Relaxed structures: P4/nmm SnO(001) on P-4m2 InGaSb2(100) [zincblende (110)]

6 cells of SnO(001) on 3 of InGaSb2(100), with [100] along [011]; the film is strained by +2.6% and −4.0% in the plane and +1.1% along its normal. The learned potential PET-MAD placed the film on the substrate, for up to three pairs of terminations. DFT then relaxed up to 6 Å on each side of the interface, with the rest of the substrate held and the rest of the film rigid, and the same atoms of each slab alone.

The interface (15 Ga, 15 In, 60 O, 30 Sb and 60 Sn atoms), relaxed in r2SCAN+rVV10:
180
Lattice="4.4447 6.3882 0 -8.8893 6.3882 0 0 0 60.48" pbc="T T F"
Sb -0.003 1.559 7.437
Sb -4.447 7.947 7.437
Sb -0.003 7.947 7.437
Ga -2.225 2.757 8.297
Ga -6.67 9.146 8.297
Ga -2.225 9.146 8.297
In 0.003 0.08 9.869
In -4.442 6.468 9.869
In 0.003 6.468 9.869
Sb -2.223 4.736 10.03
Sb 2.222 4.736 10.03
Sb -2.223 11.124 10.03
Sb 0 1.708 12.197
Ga -2.222 3.194 12.197
Ga 2.222 3.194 12.197
Sb -4.445 8.096 12.197
Sb 0 8.096 12.197
Ga -2.222 9.582 12.197
In 0 0 14.419
Sb -2.222 4.681 14.419
Sb 2.222 4.681 14.419
In -4.445 6.388 14.419
In 0 6.388 14.419
Sb -2.222 11.069 14.419
Sb 0 1.708 16.642
Ga -2.222 3.194 16.642
Ga 2.222 3.194 16.642
Sb -4.445 8.096 16.642
Sb 0 8.096 16.642
Ga -2.222 9.582 16.642
In 0 0 18.864
Sb -2.222 4.681 18.864
Sb 2.222 4.681 18.864
In -4.445 6.388 18.864
In 0 6.388 18.864
Sb -2.222 11.069 18.864
Sb 0 1.708 21.086
Ga -2.222 3.194 21.086
Ga 2.222 3.194 21.086
Sb -4.445 8.096 21.086
Sb 0 8.096 21.086
Ga -2.222 9.582 21.086
Sb -2.24 4.687 23.287
Sb 2.21 4.674 23.312
In -4.453 6.42 23.336
In -0.009 6.399 23.323
In 4.441 6.385 23.311
Sb -2.219 11.068 23.304
Sb -0.009 1.758 25.516
Ga -2.223 3.249 25.523
Ga 2.21 3.261 25.584
Sb -0.004 8.132 25.557
Sb -4.441 8.178 25.554
Ga -2.203 9.666 25.577
In -4.468 6.024 27.306
In -0.037 5.973 27.319
In -4.509 12.389 27.269
Sb -2.285 4.423 27.896
Sb -2.263 10.903 27.935
Sb 2.186 4.442 27.972
Sn -0.536 3.736 31.126
Sn -3.577 5.932 31.139
Sn -1.297 9.032 31.119
Sn -4.305 11.241 31.135
Sn 1.629 6.962 31.17
Sn -6.519 8.003 31.155
O -1.687 2.177 32.244
O -4.653 4.293 32.179
O -5.396 9.633 32.215
O -2.068 4.838 32.273
O 0.534 5.338 32.256
O -7.631 6.401 32.281
O -2.444 7.477 32.27
O -2.792 10.13 32.289
O 0.924 2.666 32.409
O 3.1 5.912 32.386
O -5.045 6.964 32.412
O 0.169 8.001 32.43
Sn -3.166 3.257 33.434
Sn -6.142 5.323 33.446
Sn -0.217 1.098 33.489
Sn 2.019 4.287 33.472
Sn -0.965 6.392 33.466
Sn -3.913 8.576 33.453
Sn -0.582 3.759 35.979
Sn -3.546 5.888 35.979
Sn 1.64 6.953 35.979
Sn -6.509 8.018 35.979
Sn -1.323 9.082 35.979
Sn -4.286 11.212 35.979
O -1.695 2.161 37.083
O -4.658 4.29 37.083
O 0.528 5.355 37.083
O -7.621 6.419 37.083
O -2.435 7.484 37.083
O -5.399 9.614 37.083
O 0.898 2.694 37.196
O -2.065 4.823 37.196
O 3.121 5.888 37.196
O -5.028 6.952 37.196
O 0.158 8.017 37.196
O -2.805 10.146 37.196
Sn -0.212 1.097 38.3
Sn -3.175 3.227 38.3
Sn 2.01 4.291 38.3
Sn -6.138 5.356 38.3
Sn -0.953 6.421 38.3
Sn -3.916 8.55 38.3
Sn -0.582 3.759 40.802
Sn -3.546 5.888 40.802
Sn 1.64 6.953 40.802
Sn -6.509 8.018 40.802
Sn -1.323 9.082 40.802
Sn -4.286 11.212 40.802
O -1.695 2.161 41.906
O -4.658 4.29 41.906
O 0.528 5.355 41.906
O -7.621 6.419 41.906
O -2.435 7.484 41.906
O -5.399 9.614 41.906
O 0.898 2.694 42.019
O -2.065 4.823 42.019
O 3.121 5.888 42.019
O -5.028 6.952 42.019
O 0.158 8.017 42.019
O -2.805 10.146 42.019
Sn -0.212 1.097 43.123
Sn -3.175 3.227 43.123
Sn 2.01 4.291 43.123
Sn -6.138 5.356 43.123
Sn -0.953 6.421 43.123
Sn -3.916 8.55 43.123
Sn -0.582 3.759 45.626
Sn -3.546 5.888 45.626
Sn 1.64 6.953 45.626
Sn -6.509 8.018 45.626
Sn -1.323 9.082 45.626
Sn -4.286 11.212 45.626
O -1.695 2.161 46.73
O -4.658 4.29 46.73
O 0.528 5.355 46.73
O -7.621 6.419 46.73
O -2.435 7.484 46.73
O -5.399 9.614 46.73
O 0.898 2.694 46.843
O -2.065 4.823 46.843
O 3.121 5.888 46.843
O -5.028 6.952 46.843
O 0.158 8.017 46.843
O -2.805 10.146 46.843
Sn -0.212 1.097 47.947
Sn -3.175 3.227 47.947
Sn 2.01 4.291 47.947
Sn -6.138 5.356 47.947
Sn -0.953 6.421 47.947
Sn -3.916 8.55 47.947
Sn -0.584 3.768 50.564
Sn -3.547 5.898 50.564
Sn 1.638 6.963 50.564
Sn -6.511 8.027 50.564
Sn -1.325 9.092 50.564
Sn -4.288 11.221 50.564
O -1.698 2.171 51.663
O -4.661 4.301 51.663
O 0.525 5.365 51.663
O -7.624 6.43 51.663
O -2.439 7.495 51.663
O -5.402 9.624 51.663
O 0.896 2.703 51.785
O -2.067 4.832 51.785
O 3.118 5.897 51.785
O -5.03 6.961 51.785
O 0.155 8.026 51.785
O -2.808 10.155 51.785
Sn -0.215 1.108 52.894
Sn -3.178 3.237 52.894
Sn 2.007 4.302 52.894
Sn -6.141 5.366 52.894
Sn -0.956 6.431 52.894
Sn -3.919 8.561 52.894

The strained slab of P4/nmm SnO(001) alone (60 O and 60 Sn atoms), relaxed in r2SCAN+rVV10:
120
Lattice="4.4447 6.3882 0 -8.8893 6.3882 0 0 0 35.84" pbc="T T F"
Sn -0.588 3.759 7.035
Sn -3.551 5.889 7.034
Sn 1.634 6.954 7.035
Sn -6.514 8.018 7.034
Sn -1.33 9.084 7.034
Sn -4.293 11.212 7.034
O -1.7 2.162 8.139
O -4.662 4.291 8.138
O 0.523 5.356 8.138
O -7.627 6.421 8.138
O -2.441 7.486 8.137
O -5.404 9.615 8.138
O 0.893 2.693 8.261
O -2.07 4.823 8.261
O 3.115 5.889 8.261
O -5.033 6.953 8.261
O 0.152 8.019 8.262
O -2.811 10.148 8.261
Sn -0.219 1.097 9.361
Sn -3.181 3.227 9.362
Sn 2.004 4.291 9.361
Sn -6.144 5.356 9.361
Sn -0.959 6.421 9.36
Sn -3.922 8.55 9.36
Sn -0.587 3.752 11.948
Sn -3.55 5.882 11.948
Sn 1.636 6.946 11.948
Sn -6.513 8.011 11.948
Sn -1.328 9.076 11.948
Sn -4.291 11.205 11.948
O -1.699 2.154 13.052
O -4.662 4.284 13.052
O 0.523 5.348 13.052
O -7.625 6.413 13.052
O -2.44 7.478 13.052
O -5.403 9.607 13.052
O 0.894 2.687 13.165
O -2.069 4.817 13.165
O 3.117 5.881 13.165
O -5.032 6.946 13.165
O 0.154 8.011 13.165
O -2.81 10.14 13.165
Sn -0.216 1.091 14.268
Sn -3.179 3.22 14.268
Sn 2.006 4.285 14.268
Sn -6.143 5.35 14.268
Sn -0.957 6.414 14.268
Sn -3.92 8.544 14.268
Sn -0.587 3.752 16.771
Sn -3.55 5.882 16.771
Sn 1.636 6.946 16.771
Sn -6.513 8.011 16.771
Sn -1.328 9.076 16.771
Sn -4.291 11.205 16.771
O -1.699 2.154 17.875
O -4.662 4.284 17.875
O 0.523 5.348 17.875
O -7.625 6.413 17.875
O -2.44 7.478 17.875
O -5.403 9.607 17.875
O 0.894 2.687 17.988
O -2.069 4.817 17.988
O 3.117 5.881 17.988
O -5.032 6.946 17.988
O 0.154 8.011 17.988
O -2.81 10.14 17.988
Sn -0.216 1.091 19.092
Sn -3.179 3.22 19.092
Sn 2.006 4.285 19.092
Sn -6.143 5.35 19.092
Sn -0.957 6.414 19.092
Sn -3.92 8.544 19.092
Sn -0.587 3.752 21.595
Sn -3.55 5.882 21.595
Sn 1.636 6.946 21.595
Sn -6.513 8.011 21.595
Sn -1.328 9.076 21.595
Sn -4.291 11.205 21.595
O -1.699 2.154 22.698
O -4.662 4.284 22.698
O 0.523 5.348 22.698
O -7.625 6.413 22.698
O -2.44 7.478 22.698
O -5.403 9.607 22.698
O 0.894 2.687 22.811
O -2.069 4.817 22.811
O 3.117 5.881 22.811
O -5.032 6.946 22.811
O 0.154 8.011 22.811
O -2.81 10.14 22.811
Sn -0.216 1.091 23.915
Sn -3.179 3.22 23.915
Sn 2.006 4.285 23.915
Sn -6.143 5.35 23.915
Sn -0.957 6.414 23.915
Sn -3.92 8.544 23.915
Sn -0.588 3.762 26.533
Sn -3.552 5.891 26.533
Sn 1.634 6.956 26.533
Sn -6.515 8.021 26.533
Sn -1.329 9.086 26.533
Sn -4.292 11.215 26.533
O -1.702 2.165 27.632
O -4.665 4.294 27.632
O 0.52 5.359 27.632
O -7.628 6.424 27.632
O -2.443 7.488 27.632
O -5.406 9.618 27.632
O 0.892 2.696 27.754
O -2.071 4.826 27.754
O 3.114 5.89 27.754
O -5.035 6.955 27.754
O 0.151 8.02 27.754
O -2.812 10.149 27.754
Sn -0.219 1.101 28.863
Sn -3.182 3.231 28.863
Sn 2.003 4.295 28.863
Sn -6.145 5.36 28.863
Sn -0.96 6.425 28.863
Sn -3.923 8.554 28.863

The interface (15 Ga, 15 In, 60 O, 30 Sb and 60 Sn atoms), relaxed in r2SCAN+rVV10:
180
Lattice="4.4447 6.3882 0 -8.8893 6.3882 0 0 0 60.48" pbc="T T F"
Sb -2.229 4.46 7.352
Sb 2.215 4.46 7.352
Sb -2.229 10.848 7.352
In -4.452 5.939 8.102
In -0.007 5.939 8.102
In -4.452 12.327 8.102
Ga -2.217 3.246 9.734
Ga 2.228 3.246 9.734
Ga -2.217 9.634 9.734
Sb 0.003 1.752 9.794
Sb -4.441 8.14 9.794
Sb 0.003 8.14 9.794
In 0 0 12.012
Sb -2.222 4.681 12.012
Sb 2.222 4.681 12.012
In -4.445 6.388 12.012
In 0 6.388 12.012
Sb -2.222 11.069 12.012
Sb 0 1.708 14.234
Ga -2.222 3.194 14.234
Ga 2.222 3.194 14.234
Sb -4.445 8.096 14.234
Sb 0 8.096 14.234
Ga -2.222 9.582 14.234
In 0 0 16.456
Sb -2.222 4.681 16.456
Sb 2.222 4.681 16.456
In -4.445 6.388 16.456
In 0 6.388 16.456
Sb -2.222 11.069 16.456
Sb 0 1.708 18.679
Ga -2.222 3.194 18.679
Ga 2.222 3.194 18.679
Sb -4.445 8.096 18.679
Sb 0 8.096 18.679
Ga -2.222 9.582 18.679
In 0 0 20.901
Sb -2.222 4.681 20.901
Sb 2.222 4.681 20.901
In -4.445 6.388 20.901
In 0 6.388 20.901
Sb -2.222 11.069 20.901
Ga -2.232 3.173 23.093
Ga -6.671 9.554 23.087
Ga -2.231 9.576 23.096
Sb -0.011 1.67 23.182
Sb -4.445 8.062 23.174
Sb -0.016 8.067 23.163
Sb -2.231 4.687 25.3
Sb 2.219 4.711 25.269
Sb -2.221 11.13 25.28
In -0.011 0.053 25.525
In -4.427 6.444 25.51
In -0.005 6.415 25.466
Ga -2.235 9.148 27.016
Ga -2.25 2.724 27.075
Ga -6.701 9.164 27.061
Sb -0.047 7.91 27.885
Sb -4.459 7.999 27.905
Sb -0.018 1.564 27.953
Sn -3.409 6.151 31.23
Sn 1.783 7.237 31.226
Sn -6.415 8.328 31.233
Sn -1.232 9.407 31.245
Sn -4.172 11.495 31.244
Sn -0.471 4.063 31.253
O -1.576 2.446 32.341
O 0.653 5.664 32.342
O -7.507 6.727 32.327
O -2.319 7.78 32.313
O -4.544 4.585 32.366
O -4.907 7.239 32.406
O 0.27 8.322 32.408
O -5.291 9.896 32.354
O 0.998 3.005 32.479
O -1.936 5.107 32.51
O 3.253 6.166 32.479
O -2.704 10.452 32.508
Sn -0.827 6.734 33.548
Sn -0.096 1.39 33.564
Sn -3.064 3.503 33.564
Sn 2.125 4.588 33.572
Sn -6.021 5.671 33.558
Sn -3.811 8.824 33.551
Sn -0.468 4.054 36.081
Sn -3.431 6.183 36.081
Sn 1.755 7.248 36.081
Sn -6.394 8.313 36.081
Sn -1.208 9.377 36.081
Sn -4.172 11.507 36.081
O -1.58 2.456 37.185
O -4.543 4.585 37.185
O 0.642 5.65 37.185
O -7.506 6.714 37.185
O -2.321 7.779 37.185
O -5.284 9.909 37.185
O 1.013 2.989 37.298
O -1.95 5.118 37.298
O 3.236 6.183 37.298
O -4.913 7.247 37.298
O 0.273 8.312 37.298
O -2.691 10.441 37.298
Sn -0.098 1.392 38.401
Sn -3.061 3.522 38.401
Sn 2.125 4.586 38.401
Sn -6.024 5.651 38.401
Sn -0.838 6.716 38.401
Sn -3.801 8.845 38.401
Sn -0.468 4.054 40.904
Sn -3.431 6.183 40.904
Sn 1.755 7.248 40.904
Sn -6.394 8.313 40.904
Sn -1.208 9.377 40.904
Sn -4.172 11.507 40.904
O -1.58 2.456 42.008
O -4.543 4.585 42.008
O 0.642 5.65 42.008
O -7.506 6.714 42.008
O -2.321 7.779 42.008
O -5.284 9.909 42.008
O 1.013 2.989 42.121
O -1.95 5.118 42.121
O 3.236 6.183 42.121
O -4.913 7.247 42.121
O 0.273 8.312 42.121
O -2.691 10.441 42.121
Sn -0.098 1.392 43.225
Sn -3.061 3.522 43.225
Sn 2.125 4.586 43.225
Sn -6.024 5.651 43.225
Sn -0.838 6.716 43.225
Sn -3.801 8.845 43.225
Sn -0.468 4.054 45.727
Sn -3.431 6.183 45.727
Sn 1.755 7.248 45.727
Sn -6.394 8.313 45.727
Sn -1.208 9.377 45.727
Sn -4.172 11.507 45.727
O -1.58 2.456 46.831
O -4.543 4.585 46.831
O 0.642 5.65 46.831
O -7.506 6.714 46.831
O -2.321 7.779 46.831
O -5.284 9.909 46.831
O 1.013 2.989 46.944
O -1.95 5.118 46.944
O 3.236 6.183 46.944
O -4.913 7.247 46.944
O 0.273 8.312 46.944
O -2.691 10.441 46.944
Sn -0.098 1.392 48.048
Sn -3.061 3.522 48.048
Sn 2.125 4.586 48.048
Sn -6.024 5.651 48.048
Sn -0.838 6.716 48.048
Sn -3.801 8.845 48.048
Sn -0.47 4.064 50.666
Sn -3.433 6.193 50.666
Sn 1.753 7.258 50.666
Sn -6.396 8.322 50.666
Sn -1.21 9.387 50.666
Sn -4.173 11.516 50.666
O -1.583 2.466 51.765
O -4.546 4.596 51.765
O 0.639 5.66 51.765
O -7.509 6.725 51.765
O -2.324 7.79 51.765
O -5.287 9.919 51.765
O 1.011 2.998 51.887
O -1.952 5.127 51.887
O 3.233 6.192 51.887
O -4.916 7.256 51.887
O 0.27 8.321 51.887
O -2.693 10.451 51.887
Sn -0.1 1.403 52.996
Sn -3.063 3.532 52.996
Sn 2.122 4.597 52.996
Sn -6.027 5.662 52.996
Sn -0.841 6.726 52.996
Sn -3.804 8.856 52.996
